Relaxed point defects in NbSe2Cl2 (P-1)

Each is one defect in a periodic cell, named by the atoms that it adds and removes. Nearby atoms may have rearranged, and its site needn't be the most stable one. Unless it was free, the lattice is the bulk crystal's, which may come from another functional.

One Nb vacancy (Cl24Nb11Se24, net moment 1 μB), relaxed in r2SCAN+rVV10:
59
Lattice="5.8215 7.5102 6.5605 10.0404 -1.7867 -6.5375 13.7293 7.8633 -13.0813" pbc="T T T"
Cl 22.973 6.417 -17.929
Se 18.45 4.982 -15.216
Cl 20.548 7.392 -14.523
Cl 23.658 8.352 -14.517
Se 26.025 10.727 -13.979
Se 16.547 5.002 -13.944
Nb 18.458 6.597 -13.089
Nb 21.663 9.259 -13.112
Nb 27.971 12.205 -13.004
Se 23.573 10.733 -12.12
Se 14.025 5.037 -12.024
Cl 19.669 8.351 -11.697
Cl 25.822 13.087 -11.675
Cl 16.528 2.585 -11.631
Cl 16.63 7.325 -11.575
Se 18.554 4.986 -10.951
Se 21.632 10.728 -10.921
Se 14.837 6.849 -8.755
Se 17.892 12.533 -8.685
Se 11.772 1.209 -8.573
Cl 13.664 3.577 -7.978
Cl 10.407 4.355 -7.977
Cl 16.779 4.411 -7.979
Cl 16.781 9.244 -7.977
Cl 19.962 10.137 -7.912
Se 12.903 6.847 -7.551
Se 19.169 6.818 -7.487
Se 10.196 0.653 -7.081
Nb 14.839 5.395 -6.563
Nb 14.827 8.307 -6.557
Nb 11.734 2.744 -6.537
Nb 8.431 5.227 -6.534
Nb 21.112 8.26 -6.499
Nb 17.947 11.057 -6.51
Se 10.381 6.812 -5.731
Se 7.185 1.049 -5.597
Se 16.776 6.846 -5.593
Cl 9.707 3.467 -5.115
Cl 12.76 4.554 -5.142
Cl 12.813 9.205 -5.142
Cl 19.174 9.217 -5.071
Cl 15.965 10.102 -5.1
Se 11.549 0.687 -4.861
Se 14.859 6.841 -4.359
Se 17.885 12.464 -4.308
Se 7.944 2.875 -2.195
Se 11.058 8.601 -2.165
Cl 3.716 0.36 -1.432
Cl 9.897 5.276 -1.424
Cl 13.064 6.223 -1.374
Cl 13.149 10.923 -1.366
Se 5.984 2.848 -1.024
Nb 7.914 4.339 -0.021
Nb 11.055 7.108 0.012
Se 3.542 3.05 0.926
Cl 5.889 5.275 1.38
Cl 9.031 6.195 1.412
Se 11.098 8.562 2.207
Cl 6.134 6.93 5.269

As in place of one Se atom (AsCl20Nb10Se19, charge +1), loosely relaxed in r2SCAN+rVV10:
50
Lattice="-6.8646 -3.9317 6.5407 -9.5216 5.7167 -0.0118 -5.8215 -7.5102 -6.5605" pbc="T T T"
Se -8.657 -4.634 -5.595
Cl -6.236 -7.014 -5.135
Cl -12.584 -2.231 -5.146
Se -10.583 -4.63 -4.371
Se -11.117 -8.555 -2.196
Se -14.32 -2.897 -2.234
Se -7.92 -2.88 -2.207
As -11.008 2.864 -2.094
Cl -15.472 -6.199 -1.476
Cl -18.652 -5.252 -1.466
Cl -12.256 -0.534 -1.465
Cl -9.132 0.397 -1.483
Cl -9.096 -6.18 -1.434
Cl -12.297 -5.267 -1.446
Cl -5.921 -5.285 -1.44
Cl -5.912 -0.464 -1.435
Se -13.035 -8.54 -0.963
Se -16.245 -2.881 -1.006
Se -9.846 -2.882 -0.981
Se -3.469 -2.855 -0.851
Nb -11.123 1.188 -0.058
Nb -17.463 -7.096 -0.031
Nb -11.072 -7.081 0
Nb -14.297 -4.364 -0.035
Nb -20.598 -4.315 -0.027
Nb -7.898 -4.345 -0.007
Nb -14.297 -1.426 -0.03
Nb -7.879 -1.413 -0.023
Nb -1.591 -1.2 -0.031
Nb -4.8 1.412 0.005
Se -9.224 2.849 0.838
Se -18.649 -2.859 0.947
Se -12.337 -2.906 0.928
Se -5.944 -2.879 0.988
Cl -13.07 -6.182 1.413
Cl -16.273 -5.266 1.399
Cl -9.904 -5.257 1.436
Cl -16.25 -0.483 1.397
Cl -9.908 -0.484 1.397
Cl -3.576 -0.402 1.439
Cl -13.112 0.392 1.406
Cl -6.775 0.469 1.416
Se -11.173 2.844 2.045
Se -11.049 -8.557 2.193
Se -14.257 -2.889 2.158
Se -7.897 -2.869 2.174
Se -11.68 -1.062 4.34
Cl -9.63 -3.41 5.115
Cl -15.984 1.385 5.073
Se -13.605 -1.051 5.562

Hf in place of one Nb atom (Cl20HfNb9Se20, charge -1), loosely relaxed in r2SCAN+rVV10:
50
Lattice="-6.8646 -3.9317 6.5407 -9.5216 5.7167 -0.0118 -5.8215 -7.5102 -6.5605" pbc="T T T"
Se -8.597 -4.67 -5.647
Cl -6.245 -7.096 -5.118
Cl -12.542 -2.293 -5.14
Se -10.507 -4.669 -4.391
Se -11.124 -8.541 -2.248
Se -7.959 -2.856 -2.201
Se -14.35 -2.841 -2.211
Se -11.15 2.849 -2.208
Cl -15.468 -6.166 -1.462
Cl -18.626 -5.313 -1.473
Cl -12.335 -5.235 -1.477
Cl -5.946 -0.468 -1.455
Cl -9.141 0.448 -1.453
Cl -9.107 -6.141 -1.441
Cl -5.961 -5.258 -1.429
Cl -12.297 -0.474 -1.446
Se -13.068 -8.544 -1.022
Se -3.545 -2.866 -0.962
Se -16.258 -2.843 -0.951
Se -9.882 -2.848 -0.97
Nb -17.434 -7.118 -0.035
Nb -11.095 -7.086 -0.019
Hf -20.628 -4.34 -0.03
Nb -14.285 -4.328 -0.033
Nb -7.936 -4.322 0.002
Nb -14.28 -1.384 -0.016
Nb -7.918 -1.382 -0.014
Nb -1.576 -1.401 -0.003
Nb -11.114 1.377 -0.019
Nb -4.749 1.377 -0.022
Se -12.329 -2.868 0.941
Se -9.153 2.838 0.943
Se -5.965 -2.851 0.954
Se -18.652 -2.845 0.97
Cl -13.08 -6.14 1.404
Cl -16.259 -5.275 1.405
Cl -9.878 -5.24 1.443
Cl -9.892 -0.457 1.415
Cl -3.56 -0.466 1.412
Cl -16.216 -0.427 1.427
Cl -13.082 0.455 1.417
Cl -6.743 0.477 1.396
Se -11.073 -8.539 2.211
Se -14.256 -2.865 2.167
Se -7.884 -2.842 2.186
Se -11.073 2.838 2.178
Se -11.628 -1.079 4.332
Cl -9.656 -3.503 5.09
Cl -15.995 1.289 5.09
Se -13.56 -1.077 5.548

Hf in place of one Nb atom (Cl20HfNb9Se20, charge +1), loosely relaxed in r2SCAN+rVV10:
50
Lattice="-6.8646 -3.9317 6.5407 -9.5216 5.7167 -0.0118 -5.8215 -7.5102 -6.5605" pbc="T T T"
Se -8.582 -4.674 -5.599
Cl -6.233 -7.142 -5.114
Cl -12.533 -2.273 -5.091
Se -10.505 -4.665 -4.371
Se -14.35 -2.838 -2.203
Se -7.953 -2.815 -2.201
Se -11.179 2.835 -2.239
Se -11.065 -8.491 -2.116
Cl -18.633 -5.343 -1.478
Cl -12.318 -0.468 -1.468
Cl -9.146 0.468 -1.461
Cl -15.429 -6.163 -1.441
Cl -9.118 -6.104 -1.434
Cl -12.281 -5.199 -1.413
Cl -5.973 -5.23 -1.446
Cl -5.932 -0.441 -1.441
Se -3.57 -2.866 -0.981
Se -16.275 -2.825 -0.978
Se -9.871 -2.799 -0.969
Se -12.992 -8.539 -0.844
Nb -17.393 -7.13 -0.028
Nb -11.099 -6.891 0.008
Hf -20.628 -4.597 -0.032
Nb -14.332 -4.288 0.005
Nb -7.907 -4.27 -0.012
Nb -14.311 -1.353 -0.019
Nb -1.613 -1.42 -0.015
Nb -7.91 -1.342 -0.009
Nb -11.135 1.369 -0.039
Nb -4.733 1.379 -0.004
Se -18.733 -2.828 0.827
Se -9.168 2.819 0.911
Se -12.369 -2.818 0.958
Se -5.962 -2.819 0.972
Cl -13.08 -6.1 1.444
Cl -16.286 -5.249 1.416
Cl -9.963 -5.185 1.419
Cl -3.561 -0.476 1.423
Cl -16.276 -0.399 1.413
Cl -9.91 -0.445 1.403
Cl -13.107 0.473 1.404
Cl -6.735 0.496 1.429
Se -11.143 -8.524 2.107
Se -14.293 -2.814 2.185
Se -7.893 -2.803 2.191
Se -11.077 2.83 2.159
Se -11.614 -1.078 4.342
Cl -15.985 1.289 5.043
Cl -9.622 -3.491 5.106
Se -13.537 -1.079 5.572

Te in place of one Cl atom (Cl19Nb10Se20Te, charge -1), relaxed in r2SCAN+rVV10:
50
Lattice="-6.8646 -3.9317 6.5407 -9.5216 5.7167 -0.0118 -5.8215 -7.5102 -6.5605" pbc="T T T"
Se -8.627 -4.653 -5.621
Cl -6.234 -7.052 -5.146
Cl -12.543 -2.248 -5.148
Se -10.544 -4.642 -4.383
Se -14.27 -2.904 -2.254
Se -11.258 2.899 -2.284
Se -11.127 -8.596 -2.22
Se -7.913 -2.892 -2.182
Cl -15.477 -6.187 -1.482
Cl -18.651 -5.269 -1.468
Cl -12.3 -5.329 -1.496
Cl -12.273 -0.423 -1.493
Cl -9.122 0.483 -1.483
Cl -9.121 -6.197 -1.425
Cl -5.949 -0.459 -1.431
Cl -5.965 -5.279 -1.325
Se -13.066 -8.589 -1.016
Se -16.163 -2.824 -0.966
Se -9.9 -2.829 -1.036
Se -3.583 -2.854 -0.86
Nb -14.238 -4.357 -0.052
Nb -11.095 1.412 -0.066
Nb -17.439 -7.103 -0.039
Nb -11.108 -7.133 -0.025
Nb -20.648 -4.351 -0.043
Nb -7.975 -4.334 0.043
Nb -14.178 -1.435 -0.009
Nb -7.945 -1.376 -0.024
Nb -1.595 -1.383 -0.03
Nb -4.774 1.395 -0.012
Se -12.205 -2.965 0.885
Se -18.685 -2.889 0.946
Se -9.142 2.88 0.896
Se -6.027 -2.86 1.018
Cl -13.09 -6.224 1.383
Cl -16.244 -5.26 1.389
Cl -9.997 -5.278 1.414
Cl -9.901 -0.421 1.375
Cl -3.549 -0.427 1.436
Cl -13 0.451 1.395
Cl -6.748 0.482 1.418
Te -16.213 -0.56 1.773
Se -14.149 -2.879 2.132
Se -11.049 2.859 2.15
Se -11.106 -8.617 2.159
Se -7.991 -2.802 2.189
Se -11.656 -1.067 4.331
Cl -9.686 -3.477 5.095
Cl -16.008 1.326 5.076
Se -13.582 -1.055 5.552

Te in place of one Cl atom (Cl19Nb10Se20Te, charge +1), loosely relaxed in r2SCAN+rVV10:
50
Lattice="-6.8646 -3.9317 6.5407 -9.5216 5.7167 -0.0118 -5.8215 -7.5102 -6.5605" pbc="T T T"
Se -8.631 -4.653 -5.59
Cl -6.226 -7.034 -5.153
Cl -12.541 -2.222 -5.151
Se -10.564 -4.635 -4.377
Se -11.132 -8.607 -2.248
Se -14.308 -2.852 -2.222
Se -7.892 -2.867 -2.179
Se -11.271 2.879 -2.214
Cl -15.452 -6.189 -1.454
Cl -9.137 -6.189 -1.491
Cl -12.308 -5.313 -1.501
Cl -18.629 -5.243 -1.453
Cl -12.25 -0.428 -1.466
Cl -5.972 -5.328 -1.396
Cl -5.934 -0.454 -1.446
Cl -9.084 0.522 -1.438
Se -13.062 -8.616 -1.033
Se -9.858 -2.818 -1.001
Se -16.176 -2.889 -0.902
Se -3.597 -2.859 -0.843
Nb -11.118 -7.137 -0.054
Nb -20.64 -4.364 -0.069
Nb -17.427 -7.092 -0.022
Nb -7.982 -4.451 -0.02
Nb -14.234 -4.385 -0.034
Nb -14.146 -1.416 -0.005
Nb -1.607 -1.373 0.002
Nb -7.922 -1.315 -0.041
Nb -11.11 1.413 -0.01
Nb -4.762 1.403 -0.007
Se -12.213 -2.949 0.882
Se -18.656 -2.847 0.927
Se -9.16 2.888 0.94
Se -6.041 -2.846 0.951
Cl -13.093 -6.242 1.371
Cl -16.232 -5.26 1.424
Cl -10.014 -5.279 1.38
Cl -9.899 -0.431 1.386
Cl -3.574 -0.427 1.442
Cl -6.776 0.491 1.396
Cl -13.042 0.417 1.457
Te -16.31 -0.558 1.615
Se -11.074 -8.61 2.143
Se -8.012 -2.818 2.12
Se -14.111 -2.93 2.158
Se -11.071 2.878 2.187
Se -11.631 -1.056 4.346
Cl -9.667 -3.473 5.11
Cl -15.998 1.31 5.066
Se -13.566 -1.04 5.554

Te in place of one Cl atom (Cl19Nb10Se20Te, atomic moments summing to 0.7 μB), relaxed in r2SCAN+rVV10:
50
Lattice="-6.8646 -3.9317 6.5407 -9.5216 5.7167 -0.0118 -5.8215 -7.5102 -6.5605" pbc="T T T"
Se -8.626 -4.654 -5.612
Cl -6.224 -7.043 -5.156
Cl -12.543 -2.239 -5.151
Se -10.546 -4.641 -4.379
Se -11.124 -8.595 -2.235
Se -14.3 -2.886 -2.239
Se -7.914 -2.874 -2.203
Se -11.282 2.881 -2.234
Cl -15.468 -6.183 -1.469
Cl -9.127 -6.18 -1.451
Cl -18.645 -5.26 -1.466
Cl -12.306 -5.321 -1.501
Cl -12.269 -0.433 -1.48
Cl -9.114 0.497 -1.466
Cl -5.963 -5.287 -1.353
Cl -5.942 -0.464 -1.429
Se -13.057 -8.598 -1.024
Se -9.884 -2.815 -1.042
Se -16.177 -2.848 -0.937
Se -3.601 -2.861 -0.841
Nb -20.635 -4.354 -0.059
Nb -17.432 -7.101 -0.031
Nb -11.107 -7.132 -0.041
Nb -14.234 -4.368 -0.042
Nb -7.978 -4.345 0.007
Nb -14.16 -1.443 -0.015
Nb -7.934 -1.364 -0.033
Nb -1.606 -1.38 -0.012
Nb -11.112 1.401 -0.036
Nb -4.77 1.4 -0.008
Se -12.201 -2.968 0.871
Se -18.664 -2.871 0.928
Se -9.158 2.875 0.91
Se -6.028 -2.848 1.016
Cl -13.08 -6.233 1.377
Cl -16.231 -5.259 1.406
Cl -9.992 -5.272 1.398
Cl -9.903 -0.429 1.376
Cl -3.557 -0.426 1.441
Cl -13.037 0.414 1.438
Cl -6.762 0.484 1.408
Te -16.282 -0.54 1.688
Se -11.078 -8.609 2.153
Se -14.089 -2.914 2.159
Se -8 -2.801 2.173
Se -11.064 2.864 2.165
Se -11.643 -1.063 4.339
Cl -9.679 -3.478 5.104
Cl -16.009 1.32 5.067
Se -13.574 -1.049 5.555

Sn in place of one Nb atom (Cl20Nb9Se20Sn, charge -1), loosely relaxed in r2SCAN+rVV10:
50
Lattice="-6.8646 -3.9317 6.5407 -9.5216 5.7167 -0.0118 -5.8215 -7.5102 -6.5605" pbc="T T T"
Se -8.453 -4.761 -5.743
Cl -6.412 -7.284 -5.031
Cl -12.391 -2.598 -5.011
Se -10.301 -4.76 -4.408
Se -11.008 -8.188 -2.293
Se -14.45 -2.8 -2.195
Se -7.945 -2.802 -2.195
Se -11.306 2.752 -2.23
Cl -18.401 -5.478 -1.582
Cl -15.309 -6.19 -1.455
Cl -5.929 -0.465 -1.487
Cl -9.167 0.464 -1.478
Cl -9.072 -6.013 -1.378
Cl -5.998 -5.222 -1.413
Cl -12.293 -5.044 -1.433
Cl -12.364 -0.518 -1.445
Se -9.862 -2.766 -0.966
Se -12.825 -8.479 -0.88
Se -3.631 -2.94 -0.895
Se -16.349 -2.83 -0.928
Nb -17.317 -7.204 -0.056
Nb -4.67 1.326 -0.055
Nb -11.097 -6.838 0.009
Sn -20.595 -4.776 -0.038
Nb -14.343 -4.27 -0.013
Nb -7.923 -4.223 0.032
Nb -14.368 -1.351 0.002
Nb -7.892 -1.317 -0.017
Nb -11.167 1.316 -0.023
Nb -11.144 4.221 -0.026
Se -18.849 -2.751 0.845
Se -9.192 2.775 0.897
Se -12.429 -2.796 1.005
Se -5.943 -2.784 0.987
Cl -13.123 -6.033 1.413
Cl -16.278 -5.298 1.388
Cl -9.897 -0.466 1.409
Cl -3.613 -0.538 1.396
Cl -16.311 -0.368 1.445
Cl -6.735 0.553 1.356
Cl -9.943 -5.044 1.465
Cl -13.136 0.435 1.451
Se -11.178 -8.292 2.243
Se -14.375 -2.818 2.194
Se -7.861 -2.739 2.214
Se -11.078 2.75 2.179
Se -11.503 -1.145 4.294
Cl -16.09 1.01 4.927
Cl -9.62 -3.599 5.058
Se -13.444 -1.111 5.49

Sn in place of one Nb atom (Cl20Nb9Se20Sn, charge +1), loosely relaxed in r2SCAN+rVV10:
50
Lattice="-6.8646 -3.9317 6.5407 -9.5216 5.7167 -0.0118 -5.8215 -7.5102 -6.5605" pbc="T T T"
Se -8.481 -4.707 -5.706
Cl -6.244 -7.208 -5.062
Cl -12.461 -2.555 -5.083
Se -10.357 -4.738 -4.41
Se -10.972 -8.03 -2.27
Se -14.454 -2.802 -2.183
Se -7.92 -2.795 -2.194
Se -11.26 2.761 -2.215
Cl -18.571 -5.424 -1.604
Cl -15.367 -6.188 -1.47
Cl -5.896 -0.467 -1.471
Cl -9.157 0.474 -1.461
Cl -5.974 -5.212 -1.396
Cl -12.319 -5.076 -1.407
Cl -12.354 -0.509 -1.441
Cl -9.051 -6.043 -1.343
Se -12.717 -8.719 -0.961
Se -9.842 -2.764 -0.972
Se -3.607 -2.914 -0.903
Se -16.363 -2.807 -0.93
Nb -17.329 -7.193 -0.082
Sn -20.597 -4.949 -0.074
Nb -4.662 1.334 -0.052
Nb -11.097 -6.798 0
Nb -14.38 -4.263 -0.004
Nb -7.89 -4.215 0.029
Nb -14.375 -1.349 0.017
Nb -7.88 -1.313 -0.013
Nb -11.165 1.311 -0.013
Nb -11.132 4.235 -0.014
Se -18.978 -3.007 0.881
Se -9.189 2.753 0.927
Se -12.442 -2.804 1.003
Se -5.93 -2.776 1.011
Cl -13.155 -6.08 1.356
Cl -16.319 -5.295 1.383
Cl -9.947 -5.07 1.42
Cl -9.911 -0.474 1.404
Cl -3.531 -0.485 1.415
Cl -13.14 0.442 1.449
Cl -6.714 0.547 1.378
Cl -16.345 -0.394 1.452
Se -11.213 -8.107 2.222
Se -14.379 -2.826 2.208
Se -7.865 -2.736 2.215
Se -11.092 2.776 2.178
Se -11.512 -1.143 4.286
Cl -16.022 1.024 4.96
Cl -9.567 -3.569 5.082
Se -13.45 -1.145 5.483

Sn in place of one Nb atom (Cl20Nb9Se20Sn, atomic moments summing to 0.8 μB), loosely relaxed in r2SCAN+rVV10:
50
Lattice="-6.8646 -3.9317 6.5407 -9.5216 5.7167 -0.0118 -5.8215 -7.5102 -6.5605" pbc="T T T"
Se -8.476 -4.719 -5.703
Cl -6.287 -7.24 -5.053
Cl -12.45 -2.542 -5.063
Se -10.35 -4.739 -4.402
Se -11.013 -8.097 -2.325
Se -14.445 -2.802 -2.196
Se -7.938 -2.799 -2.192
Se -11.272 2.768 -2.217
Cl -18.526 -5.453 -1.587
Cl -15.344 -6.205 -1.468
Cl -12.318 -5.068 -1.45
Cl -12.359 -0.497 -1.45
Cl -5.907 -0.468 -1.473
Cl -9.157 0.474 -1.464
Cl -9.059 -6.025 -1.368
Cl -5.984 -5.213 -1.404
Se -9.855 -2.769 -0.961
Se -12.734 -8.632 -0.912
Se -3.612 -2.911 -0.901
Se -16.351 -2.817 -0.937
Nb -17.319 -7.197 -0.071
Sn -20.601 -4.889 -0.056
Nb -11.099 -6.826 -0.006
Nb -14.354 -4.27 -0.021
Nb -7.913 -4.228 0.032
Nb -14.368 -1.348 0.002
Nb -7.89 -1.319 -0.012
Nb -11.16 1.323 -0.016
Nb -4.666 1.331 -0.042
Nb -11.142 4.222 -0.008
Se -18.963 -2.917 0.844
Se -9.182 2.758 0.925
Se -12.427 -2.806 0.979
Se -5.941 -2.789 0.999
Cl -13.148 -6.052 1.373
Cl -16.308 -5.285 1.375
Cl -9.906 -0.467 1.409
Cl -3.554 -0.498 1.418
Cl -16.334 -0.4 1.444
Cl -13.136 0.442 1.449
Cl -6.726 0.545 1.365
Cl -9.931 -5.074 1.458
Se -14.361 -2.824 2.189
Se -7.866 -2.74 2.217
Se -11.077 2.77 2.19
Se -11.195 -8.177 2.265
Se -11.518 -1.144 4.297
Cl -16.025 1.029 4.966
Cl -9.579 -3.568 5.086
Se -13.452 -1.142 5.503

Y in place of one Nb atom (Cl20Nb9Se20Y, charge -2), relaxed in r2SCAN+rVV10:
50
Lattice="-6.8646 -3.9317 6.5407 -9.5216 5.7167 -0.0118 -5.8215 -7.5102 -6.5605" pbc="T T T"
Se -8.52 -4.726 -5.693
Cl -6.35 -7.193 -5.068
Cl -12.435 -2.408 -5.016
Se -10.392 -4.71 -4.383
Se -11.066 -8.428 -2.244
Se -14.386 -2.83 -2.217
Se -7.915 -2.835 -2.169
Se -11.226 2.806 -2.211
Cl -15.423 -6.164 -1.459
Cl -18.523 -5.4 -1.505
Cl -12.318 -5.183 -1.496
Cl -12.325 -0.474 -1.473
Cl -5.949 -0.446 -1.456
Cl -9.155 0.459 -1.467
Cl -9.086 -6.089 -1.426
Cl -5.969 -5.254 -1.419
Se -13.034 -8.464 -1.037
Se -9.915 -2.817 -0.969
Se -3.633 -2.903 -0.922
Se -16.282 -2.841 -0.935
Nb -17.377 -7.158 -0.02
Nb -11.079 -6.956 -0.018
Y -20.63 -4.544 -0.019
Nb -14.279 -4.301 -0.037
Nb -7.935 -4.273 0.024
Nb -14.291 -1.378 -0.019
Nb -7.923 -1.36 -0.011
Nb -1.628 -1.449 -0.023
Nb -11.152 1.357 -0.031
Nb -4.726 1.357 -0.021
Se -12.289 -2.84 0.897
Se -9.178 2.819 0.911
Se -18.663 -2.779 0.978
Se -5.944 -2.814 0.98
Cl -13.078 -6.092 1.398
Cl -16.234 -5.294 1.406
Cl -3.6 -0.499 1.404
Cl -16.226 -0.391 1.437
Cl -9.906 -0.438 1.41
Cl -13.095 0.432 1.428
Cl -6.746 0.51 1.401
Cl -9.882 -5.209 1.458
Se -14.267 -2.845 2.144
Se -11.101 -8.431 2.21
Se -7.927 -2.797 2.181
Se -11.094 2.803 2.166
Se -11.612 -1.101 4.339
Cl -16.087 1.181 4.978
Cl -9.667 -3.544 5.071
Se -13.539 -1.081 5.581

Y in place of one Nb atom (Cl20Nb9Se20Y), loosely relaxed in r2SCAN+rVV10:
50
Lattice="-6.8646 -3.9317 6.5407 -9.5216 5.7167 -0.0118 -5.8215 -7.5102 -6.5605" pbc="T T T"
Se -8.508 -4.742 -5.679
Cl -6.346 -7.224 -5.083
Cl -12.404 -2.413 -4.976
Se -10.382 -4.731 -4.38
Se -11.261 2.778 -2.26
Se -11.011 -8.374 -2.164
Se -14.395 -2.836 -2.19
Se -7.942 -2.824 -2.204
Cl -18.494 -5.405 -1.507
Cl -12.341 -0.503 -1.461
Cl -5.947 -0.449 -1.464
Cl -9.164 0.453 -1.487
Cl -15.381 -6.165 -1.438
Cl -9.082 -6.098 -1.403
Cl -5.984 -5.244 -1.431
Cl -12.256 -5.133 -1.395
Se -3.612 -2.916 -0.952
Se -9.867 -2.8 -0.984
Se -12.98 -8.481 -0.937
Se -16.301 -2.847 -0.933
Nb -17.343 -7.169 -0.016
Nb -11.089 -6.913 0.011
Y -20.615 -4.723 -0.034
Nb -14.322 -4.291 0.01
Nb -7.913 -4.262 0.002
Nb -1.631 -1.463 -0.048
Nb -14.327 -1.362 -0.003
Nb -7.91 -1.34 -0.02
Nb -11.153 1.339 -0.049
Nb -4.71 1.349 -0.027
Se -18.719 -2.756 0.927
Se -9.178 2.801 0.866
Se -12.382 -2.811 0.992
Se -5.964 -2.807 0.979
Cl -13.088 -6.097 1.432
Cl -16.244 -5.289 1.425
Cl -9.969 -5.131 1.416
Cl -9.907 -0.455 1.394
Cl -3.597 -0.526 1.393
Cl -16.27 -0.376 1.435
Cl -13.112 0.456 1.422
Cl -6.738 0.511 1.404
Se -11.18 -8.442 2.147
Se -11.067 2.797 2.144
Se -14.317 -2.818 2.2
Se -7.894 -2.783 2.191
Se -11.58 -1.095 4.331
Cl -16.088 1.16 4.917
Cl -9.653 -3.551 5.06
Se -13.502 -1.082 5.564

Y in place of one Nb atom (Cl20Nb9Se20Y, charge -1, atomic moments summing to 0.9 μB), relaxed in r2SCAN+rVV10:
50
Lattice="-6.8646 -3.9317 6.5407 -9.5216 5.7167 -0.0118 -5.8215 -7.5102 -6.5605" pbc="T T T"
Se -8.496 -4.724 -5.711
Cl -6.339 -7.197 -5.085
Cl -12.428 -2.426 -5.035
Se -10.366 -4.712 -4.399
Se -11.029 -8.404 -2.234
Se -14.412 -2.812 -2.207
Se -7.944 -2.821 -2.194
Se -11.231 2.797 -2.235
Cl -15.406 -6.151 -1.462
Cl -18.503 -5.396 -1.512
Cl -12.309 -5.134 -1.482
Cl -12.326 -0.491 -1.462
Cl -5.937 -0.455 -1.467
Cl -9.148 0.46 -1.472
Cl -9.075 -6.07 -1.412
Cl -5.974 -5.234 -1.424
Se -13.014 -8.463 -1.052
Se -9.863 -2.802 -0.963
Se -3.589 -2.909 -0.946
Se -16.305 -2.832 -0.924
Nb -17.352 -7.156 -0.034
Nb -11.087 -6.923 -0.015
Y -20.613 -4.564 -0.036
Nb -14.308 -4.292 -0.029
Nb -7.916 -4.266 0.019
Nb -1.607 -1.451 -0.029
Nb -14.314 -1.359 -0.012
Nb -7.899 -1.34 -0.011
Nb -11.136 1.349 -0.034
Nb -4.697 1.355 -0.036
Se -9.17 2.811 0.903
Se -12.364 -2.825 0.952
Se -5.947 -2.805 0.97
Se -18.679 -2.748 0.996
Cl -13.09 -6.077 1.397
Cl -16.24 -5.286 1.406
Cl -3.583 -0.509 1.391
Cl -16.228 -0.371 1.442
Cl -9.885 -0.45 1.412
Cl -13.091 0.45 1.424
Cl -6.725 0.52 1.391
Cl -9.898 -5.139 1.461
Se -11.144 -8.431 2.188
Se -14.291 -2.834 2.175
Se -7.861 -2.783 2.202
Se -11.07 2.802 2.164
Se -11.569 -1.099 4.319
Cl -16.055 1.153 4.973
Cl -9.644 -3.553 5.058
Se -13.493 -1.085 5.546

Ge in place of one Se atom (Cl20GeNb10Se19, charge -2), loosely relaxed in r2SCAN+rVV10:
50
Lattice="-6.8646 -3.9317 6.5407 -9.5216 5.7167 -0.0118 -5.8215 -7.5102 -6.5605" pbc="T T T"
Se -8.586 -4.67 -5.673
Cl -12.524 -2.314 -5.181
Cl -6.208 -7.095 -5.123
Se -10.505 -4.673 -4.407
Se -11.139 -8.576 -2.222
Se -7.988 -2.839 -2.201
Se -11.169 2.837 -2.209
Se -14.278 -2.829 -2.141
Cl -18.657 -5.384 -1.551
Cl -15.474 -6.159 -1.472
Cl -9.118 -6.075 -1.494
Cl -5.947 -0.482 -1.452
Cl -5.98 -5.252 -1.415
Cl -12.305 -5.234 -1.433
Cl -12.296 -0.443 -1.393
Cl -9.149 0.449 -1.442
Se -13.079 -8.587 -0.969
Se -3.547 -2.858 -0.939
Se -9.902 -2.828 -0.95
Se -16.371 -2.846 -0.779
Nb -17.436 -7.133 -0.058
Nb -11.094 -7.115 -0.017
Nb -20.609 -4.351 -0.048
Nb -14.315 -4.318 -0.005
Nb -7.95 -4.313 -0.007
Nb -14.325 -1.396 0.013
Nb -7.926 -1.376 -0.008
Nb -1.554 -1.398 -0.004
Nb -11.12 1.388 0.001
Nb -4.738 1.366 -0.028
Ge -18.579 -2.895 0.574
Se -9.13 2.842 0.932
Se -12.374 -2.863 0.996
Se -5.976 -2.849 0.958
Cl -13.08 -6.159 1.438
Cl -16.272 -5.331 1.425
Cl -9.894 -5.229 1.42
Cl -3.538 -0.458 1.423
Cl -9.887 -0.444 1.435
Cl -13.085 0.479 1.449
Cl -6.728 0.471 1.41
Cl -16.247 -0.379 1.468
Se -10.871 -8.593 2.151
Se -14.32 -2.867 2.204
Se -7.897 -2.837 2.188
Se -11.031 2.863 2.194
Se -11.618 -1.107 4.318
Cl -9.658 -3.524 5.08
Cl -15.997 1.263 5.065
Se -13.555 -1.107 5.529

Ge in place of one Se atom (Cl20GeNb10Se19, charge +2), loosely relaxed in r2SCAN+rVV10:
50
Lattice="-6.8646 -3.9317 6.5407 -9.5216 5.7167 -0.0118 -5.8215 -7.5102 -6.5605" pbc="T T T"
Se -8.645 -4.66 -5.559
Cl -6.25 -7.081 -5.133
Cl -12.541 -2.179 -5.141
Se -10.592 -4.66 -4.363
Se -11.176 -8.591 -2.176
Se -14.217 -2.865 -2.216
Se -7.927 -2.877 -2.205
Se -11.141 2.817 -2.221
Cl -12.303 -5.298 -1.473
Cl -12.263 -0.468 -1.46
Cl -9.059 -6.292 -1.353
Cl -15.455 -6.182 -1.432
Cl -5.944 -5.273 -1.436
Cl -5.935 -0.454 -1.43
Cl -9.113 0.453 -1.443
Cl -18.605 -5.163 -1.334
Se -16.194 -2.85 -1.06
Se -9.858 -2.865 -0.982
Se -3.552 -2.869 -0.992
Se -13.078 -8.568 -0.905
Nb -11.135 -6.998 -0.057
Nb -20.707 -4.468 -0.059
Nb -17.419 -7.08 -0.002
Nb -7.897 -4.37 -0.024
Nb -14.281 -4.321 -0.016
Nb -14.252 -1.394 -0.032
Nb -7.923 -1.374 -0.021
Nb -1.62 -1.391 -0.015
Nb -11.126 1.356 -0.03
Nb -4.774 1.379 0.004
Ge -18.43 -2.864 0.875
Se -12.306 -2.869 0.943
Se -9.176 2.836 0.928
Se -5.981 -2.87 0.954
Cl -13.068 -6.163 1.417
Cl -9.914 -5.298 1.384
Cl -16.309 -5.217 1.417
Cl -16.277 -0.482 1.402
Cl -9.914 -0.469 1.398
Cl -3.596 -0.47 1.413
Cl -13.099 0.45 1.406
Cl -6.772 0.465 1.42
Se -11.054 -8.596 2.046
Se -14.231 -2.857 2.169
Se -7.925 -2.866 2.157
Se -11.1 2.854 2.152
Se -11.648 -1.044 4.367
Cl -9.654 -3.469 5.111
Cl -16.011 1.337 5.06
Se -13.571 -1.048 5.595
